Relaxed structures: amorphous Sb40Ge11Te49

A learned potential made each cell by melting and quenching, and DFT then relaxed it at 0 K.

A cell of the glass, with its volume free (11 Ge, 40 Sb and 49 Te atoms), relaxed in r2SCAN+rVV10:
100
Lattice="14.9944 0 0 0 14.9944 0 0 0 14.9944" pbc="T T T"
Sb 9.22 5.535 0.019
Sb 0.82 11.727 0.097
Sb 3.115 3.81 0.415
Te 2.935 6.628 0.668
Sb 10.823 11.72 0.671
Te 0.334 3.279 0.793
Ge 13.112 6.194 0.899
Te 11.717 3.841 0.969
Sb 7.03 9.539 1.1
Te 6.029 12.459 1.48
Sb 2.671 10.071 1.615
Te 10.01 14.118 1.911
Te 8.022 2.617 2.119
Sb 2.617 14.605 2.137
Sb 14.454 14.419 2.284
Sb 6.44 5.002 2.462
Ge 0.86 6.089 2.507
Te 13.411 11.806 2.738
Te 5.385 8.244 3.082
Ge 8.102 12.797 3.064
Te 8.826 6.269 3.372
Te 0.426 8.593 3.356
Te 8.911 10.31 3.406
Sb 3.762 12.221 3.364
Sb 10.248 3.757 3.451
Sb 4.398 1.813 3.973
Te 12.997 0.872 4.137
Sb 1.506 2.053 4.096
Te 2.8 5.981 4.612
Te 13.719 4.882 4.746
Te 11.609 8.288 4.652
Sb 5.208 4.373 5.035
Sb 6.206 10.155 5.005
Te 1.336 12.855 5.147
Te 7.118 14.106 5.085
Sb 13.16 12.907 5.45
Sb 14.075 7.544 5.728
Sb 9.449 0.596 5.851
Ge 1.953 0.25 5.997
Te 10.381 12.325 5.951
Sb 1.145 4.128 6.053
Te 3.514 9.871 6.349
Te 7.713 2.918 6.403
Sb 4.486 0.737 6.714
Sb 7.864 9.003 7.087
Ge 4.883 12.162 7.058
Te 13.931 10.642 7.21
Sb 9.444 5.03 7.311
Sb 11.277 9.556 7.288
Te 6.335 6.628 7.434
Te 11.588 3.105 7.504
Te 0.189 0.33 7.949
Sb 3.647 3.151 8.088
Te 2.193 6.599 8.253
Ge 11.535 13.279 8.301
Te 9.102 14.636 8.535
Te 12.188 7.116 8.723
Te 6.732 10.979 8.747
Sb 4.257 8.476 8.889
Ge 1.153 12.729 8.989
Te 3.768 13.572 9.25
Sb 10.341 1.952 9.733
Sb 14.578 4.06 9.667
Sb 1.629 1.956 9.839
Sb 14.519 8.588 9.755
Te 5.864 2.761 9.86
Sb 7.939 5.559 9.942
Te 10.798 11.275 9.968
Te 2.266 10.063 10.493
Te 12.57 0.484 10.584
Te 8.873 8.192 10.562
Sb 1.051 6.288 10.834
Te 4.986 6.843 11.398
Te 0.415 13.603 11.473
Sb 4.509 11.939 11.577
Te 6.494 14.198 11.585
Sb 13.067 9.987 11.894
Ge 4.541 1.557 11.958
Ge 8.159 2.358 12.025
Sb 10.518 13.574 11.959
Sb 13.218 3.213 12.112
Sb 11.635 7.41 12.072
Ge 6.73 8.806 12.197
Te 9.708 4.634 12.271
Te 2.697 3.736 12.614
Sb 2.783 8.163 12.81
Ge 2.342 12.762 13.067
Te 13.941 5.854 13.318
Sb 0.48 1.788 13.362
Te 8.721 11.758 13.612
Te 9.812 0.971 13.693
Sb 12.752 12.741 13.662
Te 6.232 2.494 13.912
Te 14.914 9.244 14.11
Sb 7.419 14.482 14.247
Te 4.496 10.137 14.29
Te 6.844 7.066 14.369
Te 3.382 14.821 14.421
Te 13.089 0.31 14.919
Te 10.944 7.847 14.939

A cell of the glass, with its volume free (11 Ge, 40 Sb and 49 Te atoms), relaxed in r2SCAN+rVV10:
100
Lattice="14.9996 0 0 0 14.9996 0 0 0 14.9996" pbc="T T T"
Te 6.434 0.923 0.181
Sb 2.502 14.257 0.286
Te 3.18 10.491 0.754
Sb 1.304 4.652 0.881
Te 10.08 6.875 1.405
Te 12.682 3.569 1.472
Ge 5.41 11.699 1.59
Te 11.627 11.103 1.837
Sb 8.244 2.453 1.912
Te 3.813 3.899 1.912
Te 7.224 9.761 2.042
Sb 0.137 13.903 1.978
Ge 5.464 7.839 2.108
Sb 12.754 6.507 2.285
Sb 11.464 14.632 2.504
Te 8.626 14.718 2.644
Sb 4.024 0.694 2.736
Te 1.062 6.555 3.082
Sb 6.318 5.466 3.232
Sb 13.61 9.807 3.217
Sb 1.024 11.496 3.283
Sb 11.166 2.304 3.723
Te 4.918 13.126 3.725
Sb 3.507 8.623 3.813
Te 1.363 0.731 3.913
Sb 2.323 4.333 4.546
Te 8.773 5.839 4.624
Te 9.355 11.725 4.707
Te 12.176 6.082 5.215
Sb 10.527 8.526 5.201
Te 5.796 9.959 5.153
Sb 11.503 13.504 5.229
Te 4.409 6.251 5.339
Te 4.36 1.845 5.48
Te 6.909 3.128 5.461
Te 13.405 2.342 5.581
Sb 1.885 12.597 5.751
Te 9.753 0.691 5.968
Te 12.854 10.211 5.971
Sb 14.438 7.422 6.408
Sb 6.804 13.884 6.798
Te 1.897 9.994 6.93
Sb 7.186 7.18 6.955
Sb 14.654 13.851 7.144
Te 1.251 5.319 7.262
Ge 11.56 2.026 7.413
Ge 4.454 10.249 7.356
Sb 8.365 11.527 7.44
Te 9.767 8.13 7.932
Te 1.589 0.776 8.059
Sb 7.137 4.397 8.063
Te 10.629 4.381 8.118
Te 4.474 12.831 8.143
Ge 14.713 3.309 8.446
Sb 4.302 4.025 8.543
Te 10.535 12.941 8.643
Sb 4.644 1.1 8.838
Ge 12.354 10.835 8.877
Te 7.59 0.613 8.962
Te 5.289 8.398 8.964
Sb 13.221 7.557 9.07
Te 14.685 12.109 9.329
Ge 12.935 4.912 9.374
Te 12.614 0.873 9.527
Te 0.797 7.453 10.278
Te 6.604 11.504 10.414
Ge 1.382 0.819 10.799
Te 0.851 3.399 10.909
Sb 10.596 2.299 11.091
Sb 9.118 10.283 11.064
Te 4.144 4.989 11.179
Sb 7.199 14.135 11.412
Te 4.122 0.421 11.556
Sb 6.967 5.525 11.576
Te 12.692 10.011 11.717
Te 2.652 11.576 11.663
Te 7.576 2.774 11.914
Te 10.303 6.542 11.887
Sb 14.215 14.182 11.95
Sb 12.298 4.497 11.989
Sb 9.84 12.94 11.962
Te 5.036 8.437 12.474
Sb 0.242 8.868 12.668
Sb 4.904 2.664 13.347
Ge 1.166 12.904 13.348
Ge 4.472 10.818 13.43
Sb 12.501 12.283 13.488
Sb 10.815 0.858 13.635
Te 8.451 9.611 13.742
Te 13.633 1.1 14.027
Te 2.449 6.446 14.028
Sb 11.244 8.157 14.11
Te 1.899 1.778 14.192
Te 13.858 6.807 14.238
Sb 6.005 12.945 14.272
Te 6.691 5.364 14.411
Sb 8.838 12.264 14.65
Ge 4.845 7.208 14.775
Sb 10.224 3.432 14.902
Te 14.778 11.335 14.948

A cell of the glass, with its volume free (11 Ge, 40 Sb and 49 Te atoms), relaxed in r2SCAN+rVV10:
100
Lattice="15.0219 0 0 0 15.0219 0 0 0 15.0219" pbc="T T T"
Sb 13.074 4.375 0.444
Te 0.302 6.122 0.536
Te 4.38 13.017 0.671
Sb 13.794 11.154 1.102
Sb 9.442 14.911 1.195
Sb 7.56 4.229 1.273
Sb 9.137 6.631 1.286
Sb 2.154 0.131 1.717
Te 8.005 11.851 1.736
Te 12.06 8.772 1.83
Te 14.829 1.987 1.868
Te 6.836 0.662 2.12
Sb 6.379 9.515 2.107
Sb 1.973 4.03 2.151
Te 1.778 9.692 2.242
Te 4.156 6.485 2.364
Sb 14.143 7.148 3.024
Te 12.097 5.177 3.184
Te 3.735 1.903 3.426
Ge 5.883 4.541 3.419
Ge 8.36 8.181 3.386
Te 11.894 13.273 3.412
Ge 9.661 11.867 3.828
Te 10.457 1.946 3.883
Te 1.168 13.639 3.906
Sb 3.013 11.484 3.974
Ge 7.087 6.441 4.544
Ge 13.701 3.25 4.568
Te 0.921 4.867 4.78
Sb 10.236 9.452 4.914
Sb 8.003 2.831 4.987
Sb 14.248 10.112 5.001
Te 8.199 13.504 5.272
Sb 6.459 10.44 5.582
Sb 11.175 14.839 5.666
Sb 2.248 2.175 5.946
Te 9.09 5.299 5.901
Te 5.405 7.779 6.043
Te 14.074 0.43 6.156
Te 13.206 7.714 6.169
Te 1.755 10.352 6.296
Te 12.458 11.634 6.635
Te 4.424 3.892 6.75
Te 3.95 14.913 6.856
Te 12.784 4.224 7.174
Sb 8.624 9.864 7.353
Sb 7.947 1.07 7.544
Te 4.983 11.368 7.809
Ge 5.421 1.776 7.977
Sb 14.761 6.045 8.002
Sb 9.472 12.622 8.133
Sb 0.352 12.694 8.097
Ge 13.55 1.772 8.479
Sb 7.451 5.565 8.559
Sb 12.252 9.75 8.785
Te 1.087 2.584 9.033
Sb 9.005 3.188 9.187
Te 9.869 6.927 9.187
Te 3.112 8.149 9.425
Sb 2.941 13.469 9.363
Sb 5.797 9.182 9.52
Te 14.937 10.186 9.597
Sb 7.219 13.663 9.659
Sb 3.755 5.342 10.166
Te 14.037 14.239 10.213
Te 11.202 11.821 10.403
Ge 1.389 0.353 10.452
Te 13.656 6.723 10.533
Te 4.937 2.074 10.556
Sb 11.948 4.425 10.803
Te 10.938 0.67 10.946
Te 6.239 6.155 11.265
Ge 8.424 0.238 11.48
Sb 7.505 2.779 11.612
Sb 8.929 7.95 11.715
Te 2.276 11.768 11.732
Sb 5.574 10.988 11.805
Ge 2.051 8.256 12.026
Sb 8.535 10.93 11.983
Sb 14.477 11.841 12.278
Te 2.227 5.55 12.495
Te 13.895 3.131 12.604
Te 10.097 4.965 12.846
Te 11.47 8.615 12.837
Te 2.088 1.039 12.879
Sb 4.455 14.428 13.18
Sb 12.283 0.937 13.436
Te 4.295 8.962 13.477
Te 8.117 13.935 13.729
Te 14.762 9.451 13.977
Sb 6.184 1.426 14.496
Te 11.676 12.435 14.593
Te 7.29 8.121 14.742
Sb 9.761 10.364 14.662
Sb 2.342 11.154 14.723
Te 3.902 3.112 14.844
Ge 11.446 6.636 14.753
Te 0.209 13.38 14.755
Te 10.213 2.332 14.857
Sb 5.306 5.621 14.929

A cell of the glass, with its volume free (11 Ge, 40 Sb and 49 Te atoms), relaxed in r2SCAN+rVV10:
100
Lattice="14.9926 0 0 0 14.9926 0 0 0 14.9926" pbc="T T T"
Te 5.307 5.883 0
Te 7.24 11.989 0.102
Te 13.863 9.275 0.19
Sb 5.105 1.256 0.52
Sb 6.763 8.281 0.505
Ge 13.882 3.269 0.623
Sb 2.319 11.623 0.583
Te 11.817 1.716 1.034
Te 1.108 6.149 1.305
Sb 11.421 8.877 1.644
Sb 11.748 5.982 1.841
Te 11.348 12.462 2.147
Te 8.416 3.467 2.238
Te 4.636 9.303 2.225
Te 0.076 14.489 2.205
Te 3.953 3.175 2.395
Sb 0.616 10.278 2.546
Sb 4.115 6.38 2.603
Te 6.638 0.166 2.79
Ge 8.502 6.282 2.803
Te 14.726 3.424 3.149
Sb 4.288 13.094 3.268
Te 8.39 9.591 3.424
Sb 13.849 12.398 3.62
Sb 12.791 1.27 3.72
Sb 13.914 6.3 3.716
Sb 8.883 12.429 3.795
Sb 2.445 0.303 4.145
Sb 6.236 2.755 4.054
Te 6.312 6.179 4.427
Te 12.764 9.154 4.633
Te 2.543 11.125 4.698
Te 10.364 2.471 5.037
Te 2.135 7.544 5.134
Sb 5.998 9.436 5.098
Te 9.758 6.022 5.271
Sb 2.258 4.725 5.479
Te 6.021 12.389 5.451
Sb 1.043 13.482 5.828
Sb 9.974 8.787 5.938
Te 4.367 0.892 6.335
Te 9.982 12.084 6.314
Ge 12.036 13.898 6.268
Te 12.959 5.442 6.431
Te 14.753 1.259 6.541
Sb 8.254 0.08 6.908
Sb 13.935 9.311 7.226
Te 4.387 5.013 7.361
Te 7.288 2.722 7.532
Sb 11.726 2.863 7.518
Sb 0.346 4.507 7.689
Te 7.533 9.284 7.687
Sb 3.319 7.71 7.753
Sb 3.147 13.307 7.791
Te 13.65 12.289 7.901
Te 10.663 0.132 8.432
Sb 3.158 2.342 8.48
Te 11.486 8.663 8.544
Te 2.157 10.596 8.551
Te 6.844 13.564 8.873
Sb 9.689 4.451 8.954
Te 0.914 6.977 9.045
Ge 14.177 0.295 9.068
Ge 6.935 6.982 9.106
Ge 4.759 10.69 9.539
Sb 11.469 11.68 9.775
Sb 5.732 1.925 9.851
Te 1.815 14.925 9.855
Te 13.608 2.766 10.414
Sb 11.324 6.127 10.775
Te 4.909 8.145 10.759
Sb 9.004 2.485 10.96
Te 8.753 7.372 11.12
Sb 8.573 13.919 11.07
Sb 5.248 4.416 11.226
Sb 1.251 11.751 11.24
Te 13.063 9.981 11.336
Te 8.597 11.064 11.251
Te 12.333 13.922 11.471
Te 4.01 12.284 11.672
Ge 1.241 2.735 11.889
Te 1.27 9.077 12.181
Sb 11.546 1.987 12.329
Te 1.359 5.362 12.42
Sb 7.767 4.521 12.733
Te 4.121 2.307 12.75
Sb 5.601 9.83 13.175
Te 11.117 4.686 13.303
Sb 6.71 14.218 13.374
Ge 13.258 11.314 13.636
Ge 9.414 11.132 13.741
Te 0.409 12.904 13.855
Sb 11.291 13.087 14.102
Te 9.956 8.585 14.194
Te 8.926 0.685 14.402
Sb 3.032 9.048 14.381
Te 0.927 1.954 14.546
Ge 2.537 4.343 14.601
Sb 13.713 5.774 14.624
Ge 7.282 2.791 14.859

A cell of the glass, with its volume free (11 Ge, 40 Sb and 49 Te atoms), relaxed in r2SCAN+rVV10:
100
Lattice="15.0109 0 0 0 15.0109 0 0 0 15.0109" pbc="T T T"
Te 6.134 8.931 0.127
Te 13.7 1.254 0.403
Te 13.745 5.767 0.507
Te 2.124 9.602 0.686
Te 4.647 1.531 0.926
Sb 12.457 13.181 1.244
Sb 10.346 4.928 1.634
Sb 1.876 6.851 1.615
Ge 8.792 1.834 1.75
Te 12.241 10.332 1.907
Te 7.619 4.357 2.114
Sb 4.403 9.854 2.339
Te 4.637 12.745 2.301
Te 1.502 3.633 2.43
Sb 14.734 12.168 2.749
Sb 7.616 12.927 2.834
Te 11.654 2.69 3.237
Te 8.114 9.865 3.249
Te 0.762 14.925 3.263
Sb 13.521 5.479 3.366
Te 4.151 6.698 3.4
Te 7.11 0.782 3.474
Sb 4.024 2.861 3.47
Te 11.039 6.892 3.612
Te 10.467 13.731 3.616
Te 0.2 7.871 3.715
Sb 10.987 11.075 4.359
Te 2.447 10.693 4.795
Sb 3.26 0.383 4.854
Te 7.689 6.556 5.177
Sb 13.614 0.068 5.331
Sb 6.223 9.648 5.393
Sb 4.764 12.289 5.422
Sb 2.236 6.411 5.47
Sb 10.09 3.106 5.582
Te 13.509 11.99 5.584
Te 14.63 2.981 5.876
Sb 6.69 3.862 5.873
Sb 11.654 5.423 6.487
Sb 3.211 8.866 6.847
Te 8.008 13.081 6.757
Sb 1.959 1.812 7.024
Te 4.207 4.675 7.046
Te 11.094 1.022 7.232
Te 5.437 1.293 7.233
Te 14.136 7.996 7.372
Te 0.351 14.451 7.508
Sb 9.111 6.476 7.567
Te 10.189 9.642 7.785
Sb 7.202 10.606 8.026
Sb 0.87 10.158 8.066
Sb 11.311 12.353 8.188
Te 8.119 3.923 8.308
Te 4.352 11.463 8.333
Sb 13.532 2.163 8.557
Sb 7.42 0.027 8.731
Te 1.384 5.363 8.857
Te 12.194 4.584 9.189
Te 6.19 7.657 9.337
Sb 3.403 14.613 9.572
Ge 4.25 5.705 9.774
Te 13.491 11.705 9.898
Sb 14.26 7.148 10.09
Sb 1.038 3.022 10.252
Ge 10.163 9.198 10.417
Te 9.81 13.368 10.408
Sb 5.776 13.384 10.52
Te 1.272 9.127 10.686
Ge 12.629 9.345 10.754
Te 9.79 6.553 10.896
Te 5.608 3.469 10.965
Ge 10.078 2.645 11.051
Te 12.241 0.942 11.165
Sb 1.958 12.769 11.27
Sb 8.207 10.577 11.616
Sb 3.327 1.596 11.837
Ge 6.535 8.483 11.818
Te 0.631 0.074 12.186
Te 8.265 1.015 12.411
Te 3.072 6.605 12.485
Te 14.966 4.306 12.579
Ge 7.804 6.541 12.758
Sb 11.395 12.922 12.752
Ge 13.159 2.441 13.148
Sb 4.245 9.179 13.088
Sb 5.247 14.78 13.139
Ge 6.392 4.406 13.317
Sb 11.838 6.587 13.334
Te 12.651 9.426 13.38
Te 10.824 3.595 13.523
Te 3.495 12.661 13.672
Sb 9.908 10.706 14.007
Sb 9.881 14.784 14.419
Sb 2.499 2.996 14.634
Sb 4.238 5.324 14.682
Te 14.865 12.342 14.715
Ge 7.128 2.482 14.839
Te 9.421 7.27 14.782
Ge 1 14.819 14.913
Te 7.814 12.903 14.966
